Relaxed structures from a DFT study of the perfect screw dislocation in Si (Fd-3m)

They can include metastable forms and reference structures, such as a clean host or a free molecule. Learned potentials proposed many of the starting structures, and made any amorphous part.

A clean dipole's atoms and cell (Si576), relaxed in r2SCAN:
576
Lattice="20.2559 -18.8296 1.9253 19.8288 18.8296 -1.9248 0 0 15.3993" pbc="T T T"
Si 11.874 9.004 -0.874
Si 27.452 9.836 -0.751
Si 16.332 5.854 -0.554
Si 25.233 6.69 -0.6
Si 25.231 9.048 -0.581
Si 14.092 9.777 -0.621
Si 14.087 12.133 -0.555
Si 23.011 5.902 -0.493
Si 18.554 6.649 -0.485
Si 18.549 9.005 -0.489
Si 20.769 9.805 -0.473
Si 20.758 12.159 -0.383
Si 16.306 12.914 -0.403
Si 22.976 12.961 -0.418
Si 16.264 15.265 -0.209
Si 22.931 15.313 -0.227
Si 18.474 16.073 -0.147
Si 1.926 -0.39 0.146
Si 4.136 0.418 0.209
Si 37.554 0.369 0.226
Si 25.352 -2.698 0.288
Si 35.347 -0.449 0.288
Si 11.98 -2.743 0.368
Si 8.634 -0.404 0.368
Si 4.094 2.768 0.402
Si 6.313 3.549 0.554
Si 33.033 3.484 0.636
Si 6.309 5.905 0.62
Si 29.891 -3.5 0.682
Si 30.808 0.353 0.683
Si 29.896 -5.861 0.841
Si 30.803 2.714 0.841
Si 33.033 5.846 0.751
Si 8.527 6.679 0.873
Si 10.753 9.8 0.999
Si 9.854 -5.861 1.083
Si 10.761 2.714 1.083
Si 28.569 6.679 1.051
Si 28.57 9.037 1.126
Si 9.849 -3.5 1.242
Si 10.765 0.353 1.242
Si 12.991 5.846 1.174
Si 7.623 -6.631 1.289
Si 12.991 3.484 1.289
Si 26.351 5.905 1.304
Si 15.212 6.635 1.344
Si 15.21 8.992 1.325
Si 26.356 3.549 1.37
Si 21.894 6.678 1.436
Si 21.889 9.033 1.44
Si 17.432 9.78 1.432
Si 24.111 9.829 1.371
Si 17.467 2.722 1.507
Si 24.137 2.768 1.522
Si 19.685 3.523 1.542
Si 19.674 5.877 1.452
Si 17.423 12.134 1.516
Si 24.104 12.186 1.47
Si 5.31 -2.698 1.636
Si 32.022 -2.743 1.556
Si 15.305 -0.449 1.636
Si 28.677 -0.404 1.556
Si 19.638 12.936 1.563
Si 17.512 0.369 1.698
Si 24.179 0.418 1.716
Si 19.596 15.288 1.746
Si 21.806 16.097 1.744
Si 21.969 -0.39 1.778
Si 19.809 -3.541 2.103
Si 15.355 -2.775 2.112
Si 22.019 -2.733 2.105
Si 5.258 -0.373 2.112
Si 38.679 -0.415 2.105
Si 0.805 0.394 2.103
Si 17.68 -16.108 2.343
Si 19.898 -15.306 2.307
Si 17.636 -6.696 2.333
Si 19.851 -5.894 2.286
Si 13.136 -3.555 2.296
Si 26.494 -3.479 2.291
Si 34.205 0.332 2.291
Si 7.479 0.408 2.296
Si 19.888 -12.952 2.397
Si 22.107 -12.152 2.414
Si 22.103 -9.797 2.409
Si 17.645 -9.049 2.417
Si 24.318 -6.643 2.38
Si 28.707 -2.667 2.443
Si 31.991 -0.48 2.443
Si 15.425 -12.195 2.506
Si 15.423 -9.837 2.525
Si 24.325 -9.001 2.478
Si 13.177 -5.91 2.494
Si 26.538 -5.84 2.502
Si 34.161 2.693 2.502
Si 7.437 2.763 2.494
Si 28.783 -9.792 2.724
Si 31.916 6.645 2.724
Si 31.018 -6.672 2.844
Si 29.68 3.525 2.844
Si 9.647 5.882 2.85
Si 10.967 -9.029 2.85
Si 10.976 -6.672 2.93
Si 9.638 3.525 2.93
Si 29.69 5.882 2.924
Si 11.874 9.004 2.976
Si 11.874 6.645 3.05
Si 27.452 9.836 3.099
Si 25.233 6.69 3.25
Si 14.092 9.777 3.229
Si 33.219 -5.911 3.281
Si 6.496 -5.84 3.273
Si 8.665 -2.667 3.331
Si 11.949 -0.48 3.331
Si 14.118 2.693 3.273
Si 27.479 2.763 3.28
Si 16.332 5.854 3.296
Si 25.231 9.048 3.269
Si 14.087 12.133 3.295
Si 16.339 3.496 3.395
Si 23.02 3.548 3.441
Si 23.011 5.902 3.357
Si 18.554 6.649 3.365
Si 18.549 9.005 3.361
Si 20.769 9.805 3.377
Si 16.306 12.914 3.447
Si 22.976 12.961 3.432
Si 33.178 -3.555 3.478
Si 6.452 -3.479 3.483
Si 14.163 0.332 3.483
Si 27.521 0.408 3.478
Si 20.805 2.746 3.488
Si 20.758 12.159 3.467
Si 16.264 15.265 3.64
Si 22.931 15.313 3.623
Si 35.398 -2.775 3.663
Si 18.637 -0.415 3.669
Si 25.301 -0.373 3.663
Si 20.848 0.394 3.672
Si 18.474 16.073 3.703
Si 18.688 -2.757 3.996
Si 1.926 -0.39 3.996
Si 16.478 -3.565 4.059
Si 23.145 -3.516 4.076
Si 25.352 -2.698 4.138
Si 35.347 -0.45 4.138
Si 4.136 0.418 4.059
Si 37.554 0.369 4.076
Si 21.018 -16.083 4.211
Si 20.972 -6.671 4.232
Si 11.98 -2.743 4.218
Si 8.634 -0.404 4.218
Si 16.552 -15.334 4.305
Si 23.234 -15.281 4.258
Si 23.225 -12.927 4.342
Si 18.767 -12.18 4.334
Si 18.763 -9.825 4.339
Si 20.982 -9.025 4.322
Si 16.52 -5.915 4.252
Si 23.19 -5.869 4.268
Si 4.094 2.768 4.252
Si 16.545 -12.976 4.403
Si 25.447 -12.14 4.45
Si 25.445 -9.782 4.431
Si 14.301 -6.696 4.404
Si 6.313 3.549 4.404
Si 14.306 -9.052 4.47
Si 27.665 -6.631 4.485
Si 29.891 -3.5 4.532
Si 30.808 0.353 4.532
Si 33.033 3.484 4.485
Si 6.309 5.905 4.47
Si 27.666 -8.993 4.601
Si 33.033 5.846 4.6
Si 12.088 -9.826 4.723
Si 29.896 -5.861 4.691
Si 30.803 2.714 4.691
Si 8.527 6.679 4.723
Si 10.753 9.8 4.849
Si 9.854 -5.861 4.933
Si 10.761 2.714 4.933
Si 28.569 6.679 4.901
Si 12.991 5.846 5.024
Si 28.57 9.037 4.976
Si 7.623 -6.631 5.139
Si 9.849 -3.5 5.092
Si 10.765 0.353 5.092
Si 12.991 3.484 5.139
Si 26.356 3.549 5.22
Si 26.351 5.905 5.154
Si 15.212 6.635 5.193
Si 15.21 8.992 5.174
Si 24.111 9.829 5.221
Si 19.674 5.877 5.302
Si 21.894 6.678 5.286
Si 21.889 9.033 5.29
Si 17.432 9.78 5.282
Si 24.104 12.186 5.32
Si 32.022 -2.743 5.406
Si 28.677 -0.404 5.406
Si 17.467 2.722 5.356
Si 24.137 2.768 5.372
Si 19.685 3.523 5.392
Si 17.423 12.134 5.366
Si 19.638 12.936 5.413
Si 5.31 -2.698 5.486
Si 15.305 -0.449 5.486
Si 17.512 0.369 5.548
Si 21.969 -0.39 5.628
Si 24.179 0.418 5.566
Si 19.596 15.288 5.596
Si 21.806 16.097 5.594
Si 19.809 -3.541 5.953
Si 15.355 -2.775 5.962
Si 22.019 -2.733 5.955
Si 5.259 -0.373 5.961
Si 38.679 -0.415 5.955
Si 0.805 0.394 5.952
Si 19.851 -5.894 6.136
Si 13.136 -3.555 6.146
Si 26.494 -3.479 6.141
Si 34.205 0.332 6.141
Si 7.479 0.408 6.146
Si 17.68 -16.108 6.193
Si 19.898 -15.306 6.157
Si 19.888 -12.952 6.247
Si 17.636 -6.696 6.183
Si 24.318 -6.643 6.23
Si 22.107 -12.152 6.264
Si 22.103 -9.797 6.259
Si 17.645 -9.049 6.267
Si 24.325 -9.001 6.328
Si 13.177 -5.91 6.344
Si 28.708 -2.667 6.293
Si 31.991 -0.48 6.293
Si 7.437 2.763 6.344
Si 15.425 -12.195 6.356
Si 15.423 -9.837 6.374
Si 26.538 -5.84 6.351
Si 34.161 2.692 6.351
Si 28.783 -9.792 6.574
Si 31.916 6.645 6.574
Si 10.967 -9.029 6.7
Si 31.018 -6.672 6.694
Si 29.68 3.524 6.694
Si 9.647 5.882 6.7
Si 10.976 -6.672 6.78
Si 9.638 3.525 6.78
Si 29.69 5.882 6.774
Si 11.874 9.004 6.826
Si 11.873 6.645 6.9
Si 27.452 9.836 6.949
Si 33.219 -5.91 7.13
Si 6.496 -5.84 7.123
Si 14.118 2.692 7.123
Si 27.479 2.763 7.13
Si 16.332 5.854 7.146
Si 25.233 6.69 7.1
Si 25.231 9.048 7.118
Si 14.092 9.777 7.079
Si 14.087 12.133 7.145
Si 8.665 -2.667 7.181
Si 11.949 -0.48 7.181
Si 16.339 3.496 7.244
Si 23.011 5.902 7.207
Si 18.554 6.649 7.215
Si 18.549 9.005 7.21
Si 20.769 9.805 7.227
Si 33.178 -3.555 7.328
Si 6.452 -3.479 7.333
Si 14.162 0.332 7.333
Si 27.521 0.408 7.328
Si 20.805 2.746 7.338
Si 23.02 3.548 7.291
Si 20.758 12.159 7.317
Si 16.306 12.914 7.297
Si 22.976 12.961 7.281
Si 35.398 -2.775 7.513
Si 18.637 -0.415 7.519
Si 25.301 -0.373 7.512
Si 20.848 0.394 7.521
Si 16.264 15.265 7.49
Si 22.931 15.313 7.473
Si 18.474 16.073 7.552
Si 18.688 -2.757 7.846
Si 1.926 -0.39 7.846
Si 16.478 -3.565 7.908
Si 23.145 -3.516 7.926
Si 4.136 0.418 7.908
Si 37.554 0.369 7.926
Si 25.352 -2.698 7.988
Si 35.347 -0.449 7.988
Si 21.018 -16.083 8.061
Si 23.234 -15.281 8.108
Si 20.972 -6.671 8.082
Si 16.52 -5.915 8.102
Si 23.19 -5.869 8.118
Si 11.98 -2.743 8.068
Si 8.634 -0.404 8.068
Si 4.094 2.768 8.102
Si 16.552 -15.334 8.154
Si 23.225 -12.927 8.192
Si 18.767 -12.18 8.184
Si 18.763 -9.825 8.188
Si 20.982 -9.025 8.172
Si 16.545 -12.976 8.253
Si 25.447 -12.14 8.3
Si 25.445 -9.782 8.281
Si 14.306 -9.052 8.32
Si 14.301 -6.697 8.254
Si 27.665 -6.631 8.335
Si 6.313 3.549 8.254
Si 33.033 3.484 8.335
Si 6.309 5.905 8.32
Si 29.891 -3.5 8.382
Si 30.808 0.353 8.382
Si 27.666 -8.993 8.45
Si 29.896 -5.861 8.541
Si 30.803 2.714 8.541
Si 33.033 5.846 8.45
Si 12.088 -9.826 8.573
Si 8.527 6.678 8.573
Si 10.753 9.8 8.699
Si 9.854 -5.861 8.783
Si 10.761 2.714 8.783
Si 28.569 6.678 8.751
Si 28.57 9.037 8.825
Si 9.849 -3.5 8.942
Si 10.765 0.353 8.942
Si 12.991 5.846 8.873
Si 7.623 -6.631 8.989
Si 12.991 3.484 8.989
Si 26.351 5.905 9.004
Si 15.212 6.635 9.043
Si 15.21 8.992 9.024
Si 26.356 3.549 9.07
Si 21.894 6.678 9.135
Si 21.889 9.033 9.14
Si 17.432 9.78 9.132
Si 24.111 9.829 9.071
Si 17.467 2.722 9.206
Si 24.137 2.768 9.222
Si 19.685 3.523 9.242
Si 19.674 5.877 9.152
Si 17.423 12.134 9.216
Si 24.104 12.186 9.169
Si 5.31 -2.698 9.336
Si 32.022 -2.743 9.256
Si 15.305 -0.449 9.336
Si 28.677 -0.404 9.256
Si 19.638 12.936 9.263
Si 17.512 0.369 9.398
Si 24.179 0.418 9.415
Si 19.596 15.288 9.446
Si 21.806 16.097 9.444
Si 21.969 -0.39 9.477
Si 19.809 -3.541 9.802
Si 15.356 -2.775 9.811
Si 22.019 -2.733 9.805
Si 5.259 -0.373 9.811
Si 38.679 -0.415 9.805
Si 0.805 0.394 9.802
Si 17.68 -16.108 10.042
Si 19.898 -15.307 10.007
Si 17.636 -6.696 10.033
Si 19.851 -5.894 9.986
Si 13.136 -3.555 9.996
Si 26.494 -3.479 9.991
Si 34.205 0.332 9.991
Si 7.479 0.408 9.995
Si 19.888 -12.952 10.097
Si 22.107 -12.152 10.113
Si 22.103 -9.797 10.109
Si 17.645 -9.05 10.117
Si 24.318 -6.643 10.079
Si 28.707 -2.667 10.143
Si 31.991 -0.48 10.143
Si 15.425 -12.195 10.205
Si 15.423 -9.837 10.224
Si 24.325 -9.001 10.178
Si 13.177 -5.911 10.194
Si 26.538 -5.84 10.201
Si 34.161 2.692 10.201
Si 7.437 2.763 10.193
Si 28.783 -9.792 10.424
Si 31.916 6.645 10.424
Si 10.967 -9.029 10.55
Si 31.018 -6.672 10.544
Si 29.68 3.524 10.544
Si 9.647 5.882 10.55
Si 10.976 -6.672 10.63
Si 9.638 3.525 10.63
Si 29.69 5.882 10.624
Si 11.874 9.004 10.676
Si 11.873 6.645 10.75
Si 27.452 9.836 10.799
Si 25.233 6.69 10.949
Si 14.092 9.777 10.928
Si 33.219 -5.911 10.98
Si 6.496 -5.84 10.972
Si 8.665 -2.667 11.031
Si 11.949 -0.48 11.031
Si 14.119 2.693 10.972
Si 27.479 2.763 10.98
Si 16.332 5.854 10.996
Si 25.231 9.048 10.968
Si 14.087 12.133 10.994
Si 16.339 3.496 11.094
Si 23.02 3.548 11.141
Si 23.011 5.902 11.057
Si 18.554 6.649 11.065
Si 18.549 9.005 11.06
Si 20.769 9.805 11.077
Si 16.306 12.914 11.147
Si 22.976 12.961 11.131
Si 33.178 -3.555 11.178
Si 6.452 -3.479 11.183
Si 14.162 0.332 11.183
Si 27.521 0.408 11.178
Si 20.805 2.746 11.188
Si 20.758 12.159 11.167
Si 16.264 15.265 11.34
Si 22.931 15.313 11.323
Si 35.398 -2.775 11.362
Si 18.637 -0.415 11.369
Si 25.301 -0.373 11.362
Si 20.848 0.394 11.371
Si 18.474 16.073 11.402
Si 18.688 -2.757 11.696
Si 1.926 -0.39 11.696
Si 16.478 -3.565 11.758
Si 23.145 -3.516 11.776
Si 25.352 -2.698 11.838
Si 35.347 -0.449 11.838
Si 4.136 0.418 11.758
Si 37.554 0.369 11.776
Si 21.018 -16.083 11.911
Si 20.972 -6.671 11.932
Si 11.98 -2.743 11.918
Si 8.634 -0.404 11.918
Si 16.552 -15.334 12.004
Si 23.234 -15.281 11.958
Si 23.225 -12.927 12.042
Si 18.767 -12.18 12.034
Si 18.763 -9.825 12.038
Si 20.982 -9.025 12.022
Si 16.52 -5.915 11.952
Si 23.19 -5.869 11.967
Si 4.094 2.768 11.951
Si 16.545 -12.976 12.103
Si 25.447 -12.14 12.149
Si 25.445 -9.782 12.13
Si 14.301 -6.697 12.104
Si 6.313 3.549 12.104
Si 14.306 -9.052 12.17
Si 27.665 -6.631 12.185
Si 29.891 -3.5 12.232
Si 30.808 0.353 12.232
Si 33.033 3.484 12.185
Si 6.309 5.905 12.17
Si 27.666 -8.993 12.3
Si 33.033 5.846 12.3
Si 12.088 -9.826 12.423
Si 29.896 -5.861 12.391
Si 30.803 2.714 12.391
Si 8.527 6.678 12.422
Si 10.753 9.8 12.548
Si 9.854 -5.861 12.633
Si 10.761 2.714 12.633
Si 28.569 6.678 12.601
Si 12.991 5.846 12.723
Si 28.57 9.037 12.675
Si 7.623 -6.631 12.839
Si 9.849 -3.5 12.791
Si 10.765 0.353 12.792
Si 12.991 3.484 12.839
Si 26.356 3.549 12.919
Si 26.351 5.905 12.853
Si 15.212 6.634 12.893
Si 15.21 8.992 12.874
Si 24.111 9.829 12.921
Si 19.674 5.877 13.001
Si 21.894 6.678 12.985
Si 21.889 9.033 12.99
Si 17.432 9.78 12.982
Si 24.104 12.186 13.019
Si 32.022 -2.743 13.106
Si 28.677 -0.404 13.106
Si 17.467 2.722 13.056
Si 24.137 2.768 13.072
Si 19.685 3.523 13.092
Si 17.423 12.134 13.066
Si 19.638 12.936 13.113
Si 5.31 -2.698 13.186
Si 15.305 -0.449 13.186
Si 17.512 0.369 13.248
Si 21.969 -0.39 13.327
Si 24.179 0.418 13.265
Si 19.596 15.288 13.296
Si 21.806 16.097 13.294
Si 19.809 -3.542 13.652
Si 15.355 -2.775 13.661
Si 22.019 -2.733 13.655
Si 5.258 -0.372 13.661
Si 38.679 -0.415 13.655
Si 0.805 0.394 13.652
Si 19.851 -5.894 13.836
Si 13.136 -3.555 13.845
Si 26.494 -3.479 13.841
Si 34.205 0.332 13.841
Si 7.479 0.408 13.845
Si 17.68 -16.108 13.892
Si 19.898 -15.306 13.857
Si 19.888 -12.952 13.947
Si 17.636 -6.696 13.883
Si 24.318 -6.643 13.929
Si 22.107 -12.152 13.963
Si 22.103 -9.797 13.959
Si 17.645 -9.049 13.967
Si 24.325 -9.001 14.028
Si 13.177 -5.91 14.043
Si 28.707 -2.667 13.993
Si 31.991 -0.48 13.993
Si 7.437 2.763 14.043
Si 15.425 -12.195 14.055
Si 15.423 -9.837 14.074
Si 26.538 -5.84 14.051
Si 34.161 2.692 14.051
Si 28.783 -9.792 14.273
Si 31.916 6.645 14.273
Si 10.967 -9.029 14.4
Si 31.018 -6.672 14.394
Si 29.68 3.525 14.393
Si 9.647 5.882 14.399
Si 10.976 -6.672 14.48
Si 9.638 3.525 14.48
Si 29.69 5.882 14.474
Si 11.873 6.645 14.6
Si 33.219 -5.911 14.83
Si 6.496 -5.84 14.822
Si 14.118 2.693 14.822
Si 27.479 2.763 14.83
Si 8.665 -2.667 14.881
Si 11.949 -0.48 14.881
Si 16.339 3.496 14.944
Si 33.178 -3.555 15.028
Si 6.452 -3.48 15.032
Si 14.163 0.332 15.033
Si 27.521 0.408 15.028
Si 20.805 2.746 15.037
Si 23.02 3.548 14.991
Si 35.398 -2.775 15.212
Si 18.637 -0.415 15.219
Si 25.301 -0.373 15.212
Si 20.848 0.394 15.221
Si 18.688 -2.757 15.546
Si 16.478 -3.565 15.608
Si 23.145 -3.516 15.625
Si 21.018 -16.083 15.761
Si 23.234 -15.281 15.808
Si 20.972 -6.671 15.781
Si 16.52 -5.915 15.802
Si 23.19 -5.869 15.817
Si 16.552 -15.334 15.854
Si 23.225 -12.927 15.892
Si 18.767 -12.18 15.883
Si 18.763 -9.825 15.888
Si 20.982 -9.025 15.872
Si 16.545 -12.976 15.952
Si 25.447 -12.14 15.999
Si 25.445 -9.782 15.98
Si 14.306 -9.052 16.02
Si 14.301 -6.696 15.954
Si 27.665 -6.631 16.035
Si 27.666 -8.993 16.15
Si 12.088 -9.826 16.272
